Relaxed structures: IrGe on ZnTe(001)

The contact is strained to fit the semiconductor's face, in one or more orientations, and the learned potential PET-MAD chose the terminations. DFT then relaxed each cell, with the semiconductor's middle held.

A periodic cell with two interfaces (Ge50Ir40Te48Zn46), relaxed in r2SCAN:
184
Lattice="4.3237 8.6474 0 -8.6474 8.6474 0 -0.891 -1.0231 37.6963" pbc="T T T"
Zn -2.162 2.162 0.764
Zn -6.486 6.486 0.764
Zn -2.162 6.486 0.764
Zn 2.162 6.486 0.764
Zn -6.486 10.809 0.764
Zn -2.162 10.809 0.764
Te -2.162 4.324 2.293
Te -6.486 8.647 2.293
Te -2.162 8.647 2.293
Te 2.162 8.647 2.293
Te -6.486 12.971 2.293
Te -2.162 12.971 2.293
Zn -4.324 4.324 3.822
Zn 0 4.324 3.822
Zn -8.647 8.647 3.822
Zn -4.324 8.647 3.822
Zn 0 8.647 3.822
Zn -4.324 12.971 3.822
Te 0 2.162 5.35
Te -4.324 6.486 5.35
Te 0 6.486 5.35
Te -4.324 10.809 5.35
Te 0 10.809 5.35
Te -4.324 15.133 5.35
Zn -6.479 6.482 6.832
Zn -6.477 10.862 6.84
Zn -2.167 2.07 6.898
Zn -2.145 6.469 6.941
Zn 2.168 6.605 6.897
Zn -2.17 10.726 6.93
Te -6.603 8.67 8.31
Te -2.043 12.974 8.333
Te -2.177 4.267 8.394
Te -6.478 13.01 8.371
Te 1.869 8.658 8.465
Te -2.214 8.619 8.589
Zn -0.22 0.136 9.696
Zn -4.224 12.953 9.728
Zn -4.531 8.367 9.828
Zn -0.02 4.166 9.894
Zn -4.308 4.269 10.047
Zn -1.756 9.414 11.232
Te -4.37 15.226 11.2
Te 0.527 2.033 11.329
Te -4.035 10.922 11.335
Te -0.193 6.206 11.519
Te -4.345 6.406 11.542
Te 0.458 10.762 11.488
Zn 2.133 6.292 12.642
Ge -2.34 8.66 13.555
Ge -0.56 1.821 13.678
Ge -3.251 11.92 13.665
Ge -1.336 5.347 13.794
Ge -3.868 15.591 13.798
Ge 0.158 11.216 14.114
Ge -4.88 6.023 14.222
Ge 1.942 4.238 14.482
Ge 1.076 7.941 14.521
Ge -5.784 9.509 14.484
Ir -2.808 13.88 15.111
Ir -3.181 4.555 15.187
Ir 2.812 6.397 15.172
Ir -4.05 8.096 15.245
Ir -8.041 8.906 15.22
Ir -0.259 3.658 15.26
Ir -1.155 7.314 15.267
Ir 1.988 10.023 15.269
Ir -2.008 10.543 15.266
Ir -4.942 11.591 15.353
Ge -6.285 7.408 16.337
Ge 0.544 5.788 16.394
Ge -1.043 12.604 16.354
Ge -0.214 9.334 16.477
Ge -7.171 10.94 16.486
Ge -2.809 6.626 17.008
Ge 3.225 8.355 17.016
Ge -4.513 13.544 16.998
Ge -1.951 3.198 17.086
Ge -3.706 10.06 17.094
Ir 2.363 6.254 18.019
Ir -2.286 14.168 18.015
Ir 0.281 3.861 18.092
Ir -3.712 4.593 18.062
Ir -0.55 7.341 18.086
Ir -4.582 7.951 18.077
Ir -7.493 8.979 18.087
Ir 1.531 9.756 18.117
Ir -1.435 10.792 18.147
Ir -5.449 11.509 18.139
Ge -0.563 1.767 19.138
Ge -1.467 5.259 19.12
Ge -2.334 8.691 19.123
Ge -4.05 15.553 19.095
Ge -3.216 12.146 19.15
Ge 1.964 4.361 19.815
Ge -4.968 6.066 19.798
Ge 1.188 7.816 19.803
Ge -5.76 9.539 19.806
Ge 0.286 11.326 19.835
Ir -1.051 7.167 20.846
Ir -2.288 1.284 20.884
Ir -0.256 3.709 20.867
Ir -3.166 4.768 20.866
Ir 2.922 6.391 20.852
Ir -4.012 8.113 20.854
Ir -8.005 8.861 20.887
Ir -1.953 10.642 20.935
Ir -4.904 11.65 20.897
Ir -2.839 14.052 20.885
Ge 0.657 5.783 21.903
Ge -6.276 7.47 21.894
Ge -0.189 9.24 21.865
Ge -7.153 10.946 21.866
Ge -1.067 12.702 21.95
Ge -2.036 3.215 22.53
Ge -2.742 6.684 22.495
Ge 3.2 8.341 22.469
Ge -3.767 10.001 22.481
Ge -4.57 13.536 22.554
Ir 0.227 3.797 23.642
Ir -3.722 4.736 23.742
Ir -0.592 7.39 23.688
Ir -4.603 7.843 23.713
Ir 1.486 9.684 23.746
Ir -1.513 10.536 23.744
Ir -5.481 11.455 23.706
Ir -6.694 5.499 23.755
Ir 2.32 6.276 23.761
Ir -7.485 9.047 23.762
Ge -0.661 1.759 24.491
Ge -1.399 5.276 24.51
Ge -3.232 11.984 24.507
Ge -4.119 15.618 24.467
Ge -2.431 8.555 24.708
Ge 0.322 11.328 25.077
Ge -5.455 9.537 25.216
Ge -6.684 12.942 25.215
Ge 1.161 7.828 25.292
Ge -4.983 6.127 25.386
Zn -7.547 9.548 26.416
Zn -2.788 14.057 26.426
Zn -3.067 5.399 26.689
Te -3.139 3.065 27.745
Te 1.294 3.226 27.68
Te -2.896 7.803 27.663
Te -3.089 11.802 27.663
Te 1.267 7.263 27.835
Te -7.402 7.503 27.974
Zn -5.179 11.956 29.241
Zn -0.88 3.339 29.252
Zn -5.058 7.656 29.27
Zn -0.872 7.694 29.294
Zn -0.993 11.958 29.271
Zn 3.365 7.624 29.375
Te -0.887 1.18 30.801
Te -5.194 5.474 30.787
Te -0.903 5.482 30.787
Te -5.202 9.806 30.803
Te -0.892 9.814 30.839
Te -5.234 14.078 30.834
Zn -3.053 5.462 32.346
Zn 1.271 5.462 32.346
Zn -7.377 9.786 32.346
Zn -3.053 9.786 32.346
Zn 1.271 9.786 32.346
Zn -3.053 14.11 32.346
Te -3.053 3.301 33.875
Te 1.271 3.301 33.875
Te -7.377 7.624 33.875
Te -3.053 7.624 33.875
Te 1.271 7.624 33.875
Te -3.053 11.948 33.875
Zn -0.891 3.301 35.403
Zn -5.215 7.624 35.403
Zn -0.891 7.624 35.403
Zn 3.433 7.624 35.403
Zn -5.215 11.948 35.403
Zn -0.891 11.948 35.403
Te -0.891 1.139 36.932
Te -5.215 5.462 36.932
Te -0.891 5.463 36.932
Te -5.215 9.786 36.932
Te -0.891 9.786 36.932
Te -5.215 14.11 36.932

A periodic cell with two interfaces (Ge60Ir55Te48Zn44), relaxed in r2SCAN:
207
Lattice="4.3237 4.3237 0 -12.9711 12.9711 0 -3.9351 3.5459 40.7988" pbc="T T T"
Zn -2.162 2.162 0.764
Zn -6.486 6.486 0.764
Zn -2.162 6.486 0.764
Zn -10.809 10.809 0.764
Zn -6.486 10.809 0.764
Zn -10.809 15.133 0.764
Te -2.162 4.324 2.293
Te 2.162 4.324 2.293
Te -6.486 8.647 2.293
Te -2.162 8.647 2.293
Te -10.809 12.971 2.293
Te -6.486 12.971 2.293
Zn -4.324 4.324 3.822
Zn 0 4.324 3.822
Zn -8.647 8.647 3.822
Zn -4.324 8.647 3.822
Zn -12.971 12.971 3.822
Zn -8.647 12.971 3.822
Te 0 2.162 5.35
Te -4.324 6.486 5.35
Te 0 6.486 5.35
Te -8.647 10.809 5.35
Te -4.324 10.809 5.35
Te -8.647 15.133 5.35
Zn -10.798 15.006 6.849
Zn -2.187 2.168 6.88
Zn -6.493 6.499 6.924
Zn -2.154 6.61 6.875
Zn -10.791 10.796 6.875
Zn -6.494 10.756 6.921
Te 2.216 4.224 8.3
Te -2.264 4.383 8.413
Te -6.32 8.644 8.432
Te -2.356 8.668 8.448
Te -6.527 13.017 8.448
Te -10.755 12.91 8.49
Zn 0.004 3.928 9.645
Zn -8.545 8.581 9.716
Zn -4.569 4.517 9.877
Zn -8.64 17.01 9.902
Zn -8.616 13.106 10.135
Te 0.21 6.309 10.986
Te -4.306 10.55 10.985
Te -0.168 1.946 11.37
Te -8.193 10.774 11.464
Te -4.908 6.539 11.719
Te -8.864 15.195 11.738
Zn -2.777 4.382 12.004
Ir 1.974 6.366 12.947
Ir -5.89 10.815 12.974
Ir -2.904 11.218 13.043
Ir -11.245 15.9 12.975
Ir -1.001 5.704 13.145
Ge -0.513 3.501 14.018
Ge -3.264 6.158 13.999
Ge -5.733 8.677 14.075
Ge -8.213 11.246 14.069
Ge -10.861 13.936 14.192
Ge -10.032 17.373 14.486
Ge -2.324 9.547 14.682
Ge -4.773 12.124 14.711
Ge 0.347 7.064 14.784
Ge -7.457 14.763 14.778
Ir -3.916 7.928 15.604
Ir -9.04 13.059 15.551
Ir -4.46 4.933 15.729
Ir -9.54 10.006 15.667
Ir -12.251 12.663 15.657
Ir -1.744 2.217 15.761
Ir -1.315 5.342 15.799
Ir -6.9 7.417 15.846
Ir -6.488 10.497 15.794
Ir -11.728 15.769 15.775
Ge 0.879 4.997 16.816
Ge -1.701 7.546 16.823
Ge -4.257 10.148 16.803
Ge -6.834 12.72 16.783
Ge -9.499 15.304 16.759
Ge -10.313 11.866 17.387
Ge -2.566 4.105 17.497
Ge -5.111 6.718 17.511
Ge -7.745 9.249 17.514
Ge -12.943 14.444 17.491
Ir -8.682 13.508 18.416
Ir 2.157 6.241 18.544
Ir -3.485 8.344 18.496
Ir -5.657 13.999 18.512
Ir -11.303 16.135 18.489
Ir -8.19 16.541 18.471
Ir -0.913 5.751 18.571
Ir -0.46 8.815 18.555
Ir -6.082 10.912 18.55
Ir -3.01 11.363 18.606
Ge -8.309 11.296 19.54
Ge -10.891 13.901 19.521
Ge -0.526 3.55 19.602
Ge -3.132 6.127 19.594
Ge -5.698 8.703 19.608
Ge -7.447 14.754 20.218
Ge -10.042 17.372 20.248
Ge 0.34 7.011 20.285
Ge -2.249 9.567 20.306
Ge -4.831 12.165 20.276
Ir -9.091 13.11 21.22
Ir -11.688 15.708 21.244
Ir -1.777 2.288 21.334
Ir -1.309 5.361 21.329
Ir -3.889 7.922 21.306
Ir -9.556 10.064 21.297
Ir -6.49 10.52 21.328
Ir -12.143 12.647 21.259
Ir -4.358 4.889 21.363
Ir -6.943 7.461 21.371
Ge -6.874 12.737 22.314
Ge -9.468 15.328 22.283
Ge -1.663 7.567 22.377
Ge -4.284 10.139 22.373
Ge -12.068 17.933 22.352
Ge -10.325 11.88 22.993
Ge -12.927 14.481 23.008
Ge -2.517 4.12 23.077
Ge -5.128 6.69 23.082
Ge -7.747 9.274 23.056
Ir -8.687 13.501 24.014
Ir -11.289 16.122 24.01
Ir -8.234 16.57 24.042
Ir -0.892 5.772 24.131
Ir -3.466 8.305 24.092
Ir -6.127 10.913 24.139
Ir -3.038 11.37 24.132
Ir -5.662 13.986 24.082
Ir -10.817 19.181 24.124
Ir -0.409 8.786 24.164
Ge -10.911 13.88 25.02
Ge -5.694 8.697 25.122
Ge -8.346 11.312 25.112
Ge -13.504 16.5 25.119
Ge -3.119 6.092 25.169
Ge -4.851 12.228 25.747
Ge -7.499 14.794 25.709
Ge -10.018 17.346 25.714
Ge -2.201 9.517 25.803
Ge 0.383 7.044 25.859
Ir -11.634 15.663 26.788
Ir -1.303 5.473 26.925
Ir -6.966 7.451 26.917
Ir -3.815 7.867 26.924
Ir -9.626 10.144 26.929
Ir -12.127 12.703 26.915
Ir -9.129 13.191 26.871
Ir -6.509 10.524 26.994
Ir -14.672 15.185 26.983
Ir -4.367 4.91 27.114
Ge -12.066 17.87 27.647
Ge -4.229 10.095 27.66
Ge -6.922 12.803 27.703
Ge -9.426 15.418 27.754
Ge -1.648 7.604 28.046
Ge -8.004 9.105 28.39
Ge -2.474 4.086 28.452
Ge -5.246 6.776 28.527
Ge -10.387 11.899 28.477
Ge -12.626 14.449 28.579
Zn -6.155 10.296 29.617
Zn -10.434 18.758 29.68
Te -10.453 16.379 30.719
Te -1.803 8.172 30.757
Te -5.935 7.956 30.895
Te -6.073 12.51 30.858
Te -10.428 12.42 30.996
Te -14.85 16.674 31.027
Zn -8.387 16.478 32.342
Zn -3.777 7.813 32.404
Zn 0.193 7.859 32.383
Zn -3.938 12.136 32.379
Zn -8.184 12.161 32.399
Zn -12.468 16.512 32.407
Te -3.945 5.687 33.942
Te -8.227 9.999 33.903
Te -3.92 10.004 33.916
Te -12.598 14.333 33.894
Te -8.266 14.348 33.925
Te -12.589 18.678 33.912
Zn -1.773 5.708 35.449
Zn -6.097 10.032 35.449
Zn -1.773 10.032 35.449
Zn -10.421 14.355 35.449
Zn -6.097 14.355 35.449
Zn -10.421 18.679 35.449
Te -6.097 7.87 36.977
Te -1.773 7.87 36.977
Te -10.421 12.193 36.977
Te -6.097 12.193 36.977
Te -14.744 16.517 36.977
Te -10.421 16.517 36.977
Zn -3.935 7.87 38.506
Zn 0.389 7.87 38.506
Zn -8.259 12.193 38.506
Zn -3.935 12.193 38.506
Zn -12.583 16.517 38.506
Zn -8.259 16.517 38.506
Te -3.935 5.708 40.035
Te -8.259 10.032 40.035
Te -3.935 10.032 40.035
Te -12.583 14.355 40.035
Te -8.259 14.355 40.035
Te -12.583 18.679 40.035
